Relaxed surfaces of Ni5AlP (P4/mmm)

Miller indices refer to the conventional cell with roughly a = 3.6 Å, c = 6.2 Å. A slab's termination, or an adsorbate's site, needn't be the most stable one. Unless it was free, the lattice is the bulk crystal's, which may come from another functional.

A (112) slab (4 Al, 20 Ni and 4 P atoms), relaxed in RPBE:
28
Lattice="5.1452 0 0 0 8.1118 0 0 0 20.2511" pbc="T T F"
P 2.573 0.809 7.087
Ni 1.28 2.679 7.063
Ni 3.865 2.679 7.063
Ni 0 4.83 7.232
Al 2.573 4.847 7.168
Ni 1.315 7.051 7.325
Ni 3.83 7.051 7.325
Ni 1.285 0.995 8.949
Ni 3.86 0.995 8.949
P 0 7.277 9.094
Al 0 3.216 9.171
Ni 2.573 3.211 9.151
Ni 1.293 5.431 9.314
Ni 3.853 5.431 9.314
Ni 1.28 7.483 10.937
Ni 3.865 7.483 10.937
Ni 0 1.59 11.1
Al 2.573 1.586 11.08
P 2.573 5.637 11.157
Ni 1.287 3.807 11.302
Ni 3.858 3.807 11.302
Ni 1.257 5.862 12.927
Ni 3.888 5.862 12.927
Ni 2.573 8.083 13.019
Al 0 8.066 13.083
Ni 1.292 2.122 13.188
Ni 3.853 2.122 13.188
P 0 3.993 13.164

A (112) slab with C added as an adsorbate (4 Al, 1 C, 20 Ni and 4 P atoms), relaxed in RPBE with the first 14 atoms held:
29
Lattice="5.1452 0 0 0 8.1118 0 0 0 20.2511" pbc="T T F"
P 2.573 0.809 5.837
Ni 1.28 2.679 5.813
Ni 3.865 2.679 5.813
Al 2.573 4.847 5.918
Ni 0 4.83 5.982
Ni 1.315 7.051 6.075
Ni 3.83 7.051 6.075
Ni 1.285 0.995 7.699
Ni 3.86 0.995 7.699
P 0 7.277 7.844
Al 0 3.216 7.921
Ni 2.573 3.211 7.901
Ni 1.293 5.431 8.064
Ni 3.853 5.431 8.064
Ni 1.291 7.491 9.683
Ni 3.854 7.491 9.683
Al 2.573 1.591 9.814
Ni 0 1.588 9.859
P 2.573 5.623 9.885
Ni 1.277 3.791 10.081
Ni 3.868 3.791 10.081
Ni 1.271 5.867 11.675
Ni 3.874 5.867 11.675
Al 0 8.012 11.768
Ni 2.573 8.046 11.898
Ni 1.252 2.124 12.022
Ni 3.894 2.124 12.022
P 0 4.042 11.962
C 2.573 1.383 12.937

A (112) slab with C added as an adsorbate (4 Al, 1 C, 20 Ni and 4 P atoms), relaxed in RPBE with the first 14 atoms held:
29
Lattice="5.1452 0 0 0 8.1118 0 0 0 20.2511" pbc="T T F"
P 2.573 0.809 5.837
Ni 1.28 2.679 5.813
Ni 3.865 2.679 5.813
Al 2.573 4.847 5.918
Ni 0 4.83 5.982
Ni 1.315 7.051 6.075
Ni 3.83 7.051 6.075
Ni 1.285 0.995 7.699
Ni 3.86 0.995 7.699
P 0 7.277 7.844
Al 0 3.216 7.921
Ni 2.573 3.211 7.901
Ni 1.293 5.431 8.064
Ni 3.853 5.431 8.064
Ni 1.285 7.471 9.709
Ni 3.86 7.472 9.709
Ni 0 1.596 9.837
Al 2.573 1.586 9.825
P 2.572 5.624 9.873
Ni 1.283 3.813 10.071
Ni 3.862 3.813 10.071
Ni 1.286 5.827 11.794
Ni 3.859 5.828 11.793
Al 0 8.088 11.814
Ni 1.315 2.077 11.947
Ni 3.831 2.077 11.946
P 0 3.896 11.944
Ni 2.572 8.041 11.942
C 2.573 6.543 12.869

A (112) slab with O added as an adsorbate (4 Al, 20 Ni, 1 O and 4 P atoms), relaxed in RPBE with the first 14 atoms held:
29
Lattice="5.1452 0 0 0 8.1118 0 0 0 20.2511" pbc="T T F"
P 2.573 0.809 5.837
Ni 1.28 2.679 5.813
Ni 3.865 2.679 5.813
Al 2.573 4.847 5.918
Ni 0 4.83 5.982
Ni 1.315 7.051 6.075
Ni 3.83 7.051 6.075
Ni 1.285 0.995 7.699
Ni 3.86 0.995 7.699
P 0 7.277 7.844
Al 0 3.216 7.921
Ni 2.573 3.211 7.901
Ni 1.293 5.431 8.064
Ni 3.853 5.431 8.064
Ni 1.265 7.488 9.704
Ni 3.86 7.493 9.715
Al 2.565 1.577 9.838
Ni 5.142 1.584 9.868
P 2.566 5.648 9.883
Ni 3.853 3.816 10.023
Ni 1.297 3.781 10.05
Ni 1.274 5.808 11.654
Ni 3.879 5.85 11.665
Ni 3.829 2.193 11.911
P 5.134 4.007 11.879
Al 5.084 8.006 11.895
Ni 2.606 8.074 11.859
Ni 1.263 2.177 12.005
O 1.217 0.569 12.999

A (112) slab with O added as an adsorbate (4 Al, 20 Ni, 1 O and 4 P atoms), relaxed in RPBE with the first 14 atoms held:
29
Lattice="5.1452 0 0 0 8.1118 0 0 0 20.2511" pbc="T T F"
P 2.573 0.809 5.837
Ni 1.28 2.679 5.813
Ni 3.865 2.679 5.813
Al 2.573 4.847 5.918
Ni 0 4.83 5.982
Ni 1.315 7.051 6.075
Ni 3.83 7.051 6.075
Ni 1.285 0.995 7.699
Ni 3.86 0.995 7.699
P 0 7.277 7.844
Al 0 3.216 7.921
Ni 2.573 3.211 7.901
Ni 1.293 5.431 8.064
Ni 3.853 5.431 8.064
Ni 1.251 7.493 9.721
Ni 3.861 7.477 9.692
Al 2.568 1.567 9.827
Ni 5.12 1.591 9.853
P 2.567 5.652 9.898
Ni 1.294 3.789 10.022
Ni 3.851 3.845 10.063
Ni 1.234 5.783 11.631
Ni 3.871 5.795 11.765
Al 0.076 0.003 11.906
Ni 1.316 2.111 11.918
Ni 3.817 2.161 11.926
P 0.017 3.93 11.89
Ni 2.546 8.024 11.852
O 3.94 7.337 12.919
